Relaxed crystal structures

MgGa2As2 (R-3m), relaxed in r2SCAN:
{"group": "R-3m", "cell": {"a": 3.888, "c": 24.289}, "sites": [["Mg", "3a", 0, 0, 0], ["Ga", "6c", 0, 0, 0.4497], ["As", "6c", 0, 0, 0.2624]]}

Si5As2 (C2/m), relaxed in r2SCAN:
{"group": "C2/m", "cell": {"a": 16.456, "b": 3.757, "c": 12.928, "beta": 128.88}, "sites": [["As", "4i", 0.6744, 0, 0.1306], ["As", "4i", 0.5705, 0, 0.7894], ["Si", "4i", 0.0409, 0, 0.2654], ["Si", "4i", 0.4224, 0, 0.3898], ["Si", "4i", 0.7992, 0, 0.5172], ["Si", "4i", 0.1747, 0, 0.6411], ["Si", "4i", 0.9242, 0, 0.8866]]}

Si11As7 (P2/m), relaxed in r2SCAN:
{"group": "P2/m", "cell": {"a": 15.801, "b": 3.724, "c": 16.442, "beta": 106.18}, "sites": [["As", "2n", 0.5463, 0.5, 0.1949], ["As", "2m", 0.6603, 0, 0.0634], ["As", "2n", 0.7763, 0.5, 0.9355], ["As", "2m", 0.9017, 0, 0.8135], ["As", "2n", 0.0307, 0.5, 0.6948], ["As", "2m", 0.1578, 0, 0.5761], ["As", "2n", 0.6163, 0.5, 0.4258], ["Si", "2m", 0.4083, 0, 0.3154], ["Si", "2n", 0.2749, 0.5, 0.4407], ["Si", "2m", 0.4733, 0, 0.5599], ["Si", "2n", 0.6795, 0.5, 0.6829], ["Si", "2m", 0.813, 0, 0.5584], ["Si", "2n", 0.94, 0.5, 0.4396], ["Si", "2m", 0.0673, 0, 0.3203], ["Si", "2n", 0.1961, 0.5, 0.1997], ["Si", "2m", 0.3212, 0, 0.0754], ["Si", "2n", 0.4361, 0.5, 0.9442], ["Si", "2m", 0.5502, 0, 0.8116]]}

Si13As9 (C2/m), relaxed in r2SCAN:
{"group": "I2/m", "cell": {"a": 32.156, "b": 3.717, "c": 19.374, "beta": 92.49}, "sites": [["As", "4i", 0.1406, 0, 0.3717], ["As", "4i", 0.7388, 0, 0.8662], ["As", "4i", 0.3378, 0, 0.3598], ["As", "4i", 0.9361, 0, 0.8556], ["As", "4i", 0.5357, 0, 0.3577], ["As", "4i", 0.1354, 0, 0.8627], ["As", "4i", 0.7344, 0, 0.3641], ["As", "4i", 0.3329, 0, 0.8683], ["As", "4i", 0.0764, 0, 0.5213], ["Si", "4i", 0.5372, 0, 0.862], ["Si", "4i", 0.9337, 0, 0.3577], ["Si", "4i", 0.4653, 0, 0.0165], ["Si", "4i", 0.9986, 0, 0.6813], ["Si", "4i", 0.602, 0, 0.1857], ["Si", "4i", 0.2002, 0, 0.6883], ["Si", "4i", 0.7994, 0, 0.1914], ["Si", "4i", 0.3982, 0, 0.6937], ["Si", "4i", 0.9985, 0, 0.1978], ["Si", "4i", 0.5986, 0, 0.6989], ["Si", "4i", 0.1978, 0, 0.1925], ["Si", "4i", 0.7961, 0, 0.6874], ["Si", "4i", 0.3953, 0, 0.1803]]}

Si13As9 (P2/m), relaxed in r2SCAN:
{"group": "P2/m", "cell": {"a": 15.783, "b": 3.712, "c": 21.967, "beta": 115.96}, "sites": [["As", "2n", 0.4878, 0.5, 0.2572], ["As", "2m", 0.5801, 0, 0.1552], ["As", "2n", 0.6742, 0.5, 0.0535], ["As", "2m", 0.7674, 0, 0.9501], ["As", "2n", 0.8613, 0.5, 0.8489], ["As", "2m", 0.9639, 0, 0.7514], ["As", "2n", 0.0699, 0.5, 0.6561], ["As", "2m", 0.1731, 0, 0.5606], ["As", "2n", 0.6023, 0.5, 0.441], ["Si", "2m", 0.3722, 0, 0.3523], ["Si", "2n", 0.2629, 0.5, 0.4521], ["Si", "2m", 0.4849, 0, 0.5478], ["Si", "2n", 0.7158, 0.5, 0.6467], ["Si", "2m", 0.8251, 0, 0.5472], ["Si", "2n", 0.928, 0.5, 0.4517], ["Si", "2m", 0.0313, 0, 0.3557], ["Si", "2n", 0.1369, 0.5, 0.2591], ["Si", "2m", 0.239, 0, 0.1602], ["Si", "2n", 0.3313, 0.5, 0.0565], ["Si", "2m", 0.4252, 0, 0.9546], ["Si", "2n", 0.5194, 0.5, 0.8532], ["Si", "2m", 0.6107, 0, 0.7488]]}

Si15As11 (P2/m), relaxed in r2SCAN:
{"group": "P2/m", "cell": {"a": 32.669, "b": 3.709, "c": 11.6, "beta": 112.01}, "sites": [["As", "2n", 0.5748, 0.5, 0.1717], ["As", "2m", 0.6608, 0, 0.0997], ["As", "2n", 0.7478, 0.5, 0.0274], ["As", "2m", 0.8309, 0, 0.9413], ["As", "2n", 0.9131, 0.5, 0.8527], ["As", "2m", 0.9937, 0, 0.7601], ["As", "2n", 0.0736, 0.5, 0.6666], ["As", "2m", 0.1533, 0, 0.5743], ["As", "2n", 0.2332, 0.5, 0.4848], ["As", "2m", 0.3142, 0, 0.4033], ["As", "2n", 0.5725, 0.5, 0.4788], ["Si", "2m", 0.4825, 0, 0.2284], ["Si", "2n", 0.3932, 0.5, 0.3008], ["Si", "2m", 0.4765, 0, 0.5557], ["Si", "2n", 0.5637, 0.5, 0.8197], ["Si", "2m", 0.6528, 0, 0.7475], ["Si", "2n", 0.7345, 0.5, 0.667], ["Si", "2m", 0.8158, 0, 0.5809], ["Si", "2n", 0.8958, 0.5, 0.4899], ["Si", "2m", 0.9756, 0, 0.3966], ["Si", "2n", 0.0556, 0.5, 0.303], ["Si", "2m", 0.1364, 0, 0.2115], ["Si", "2n", 0.2186, 0.5, 0.1241], ["Si", "2m", 0.3017, 0, 0.0424], ["Si", "2n", 0.3886, 0.5, 0.9719], ["Si", "2m", 0.4748, 0, 0.8962]]}

Si15As11 (P2/m), relaxed in r2SCAN:
{"group": "P2/m", "cell": {"a": 11.286, "b": 3.712, "c": 33.765, "beta": 106.62}, "sites": [["As", "2n", 0.3993, 0.5, 0.3392], ["As", "2m", 0.4758, 0, 0.2567], ["As", "2n", 0.5566, 0.5, 0.1745], ["As", "2m", 0.6407, 0, 0.0925], ["As", "2n", 0.7258, 0.5, 0.0105], ["As", "2m", 0.8106, 0, 0.9281], ["As", "2n", 0.8943, 0.5, 0.8453], ["As", "2m", 0.9727, 0, 0.7609], ["As", "2n", 0.0498, 0.5, 0.6774], ["As", "2m", 0.1369, 0, 0.5952], ["As", "2n", 0.5982, 0.5, 0.4434], ["Si", "2m", 0.2955, 0, 0.4215], ["Si", "2n", 0.2043, 0.5, 0.5069], ["Si", "2m", 0.5001, 0, 0.5347], ["Si", "2n", 0.8077, 0.5, 0.5635], ["Si", "2m", 0.8986, 0, 0.478], ["Si", "2n", 0.9859, 0.5, 0.3958], ["Si", "2m", 0.0717, 0, 0.3126], ["Si", "2n", 0.147, 0.5, 0.228], ["Si", "2m", 0.2276, 0, 0.145], ["Si", "2n", 0.3116, 0.5, 0.0625], ["Si", "2m", 0.3967, 0, 0.9804], ["Si", "2n", 0.4817, 0.5, 0.8984], ["Si", "2m", 0.5653, 0, 0.8162], ["Si", "2n", 0.6459, 0.5, 0.7339], ["Si", "2m", 0.7196, 0, 0.6494]]}

Si13As9 (P2/m), relaxed in r2SCAN:
{"group": "P2/m", "cell": {"a": 11.307, "b": 3.717, "c": 27.834, "beta": 102.1}, "sites": [["As", "2n", 0.4369, 0.5, 0.3079], ["As", "2m", 0.5295, 0, 0.2086], ["As", "2n", 0.625, 0.5, 0.1093], ["As", "2m", 0.722, 0, 0.0101], ["As", "2n", 0.8191, 0.5, 0.9105], ["As", "2m", 0.9129, 0, 0.8096], ["As", "2n", 0.0071, 0.5, 0.7103], ["As", "2m", 0.1132, 0, 0.6129], ["As", "2n", 0.6118, 0.5, 0.4327], ["Si", "2m", 0.3148, 0, 0.4066], ["Si", "2n", 0.2028, 0.5, 0.5082], ["Si", "2m", 0.4916, 0, 0.5413], ["Si", "2n", 0.7917, 0.5, 0.5754], ["Si", "2m", 0.9038, 0, 0.4741], ["Si", "2n", 0.0116, 0.5, 0.3766], ["Si", "2m", 0.1163, 0, 0.2777], ["Si", "2n", 0.2083, 0.5, 0.1766], ["Si", "2m", 0.3035, 0, 0.077], ["Si", "2n", 0.4007, 0.5, 0.9776], ["Si", "2m", 0.4977, 0, 0.8783], ["Si", "2n", 0.5931, 0.5, 0.7792], ["Si", "2m", 0.6838, 0, 0.6779]]}

Si13As9 (P2/m), relaxed in r2SCAN:
{"group": "P2/m", "cell": {"a": 21.173, "b": 3.712, "c": 16.396, "beta": 117.29}, "sites": [["As", "2n", 0.5368, 0.5, 0.2044], ["As", "2m", 0.6298, 0, 0.0975], ["As", "2n", 0.7244, 0.5, 0.9939], ["As", "2m", 0.8257, 0, 0.8965], ["As", "2n", 0.929, 0.5, 0.8016], ["As", "2m", 0.0283, 0, 0.7027], ["As", "2n", 0.1279, 0.5, 0.6048], ["As", "2m", 0.2278, 0, 0.509], ["As", "2n", 0.5934, 0.5, 0.4492], ["Si", "2m", 0.4254, 0, 0.2957], ["Si", "2n", 0.3188, 0.5, 0.3943], ["Si", "2m", 0.4788, 0, 0.5548], ["Si", "2n", 0.6455, 0.5, 0.7208], ["Si", "2m", 0.7519, 0, 0.6222], ["Si", "2n", 0.851, 0.5, 0.5257], ["Si", "2m", 0.9507, 0, 0.428], ["Si", "2n", 0.0504, 0.5, 0.3298], ["Si", "2m", 0.1502, 0, 0.2323], ["Si", "2n", 0.2534, 0.5, 0.1362], ["Si", "2m", 0.3545, 0, 0.0374], ["Si", "2n", 0.4483, 0.5, 0.9309], ["Si", "2m", 0.5413, 0, 0.8229]]}

Si13As9 (P2/m), relaxed in r2SCAN:
{"group": "P2/m", "cell": {"a": 26.978, "b": 3.713, "c": 11.636, "beta": 105.95}, "sites": [["As", "2n", 0.5867, 0.5, 0.1484], ["As", "2m", 0.6863, 0, 0.0508], ["As", "2n", 0.7879, 0.5, -0.0433], ["As", "2m", 0.8868, 0, 0.8555], ["As", "2n", -0.0144, 0.5, 0.7549], ["As", "2m", 0.0836, 0, 0.653], ["As", "2n", 0.1813, 0.5, 0.5515], ["As", "2m", 0.2795, 0, 0.4547], ["As", "2n", 0.585, 0.5, 0.4572], ["Si", "2m", 0.4795, 0, 0.2348], ["Si", "2n", 0.3746, 0.5, 0.3336], ["Si", "2m", 0.4724, 0, 0.5625], ["Si", "2n", 0.5745, 0.5, 0.7991], ["Si", "2m", 0.6792, 0, 0.7015], ["Si", "2n", 0.7773, 0.5, 0.6039], ["Si", "2m", 0.8757, 0, 0.5041], ["Si", "2n", 0.9735, 0.5, 0.4023], ["Si", "2m", 0.0716, 0, 0.3004], ["Si", "2n", 0.1705, 0.5, 0.1998], ["Si", "2m", 0.2694, 0, 0.101], ["Si", "2n", 0.371, 0.5, 1.0065], ["Si", "2m", 0.4711, 0, 0.9037]]}
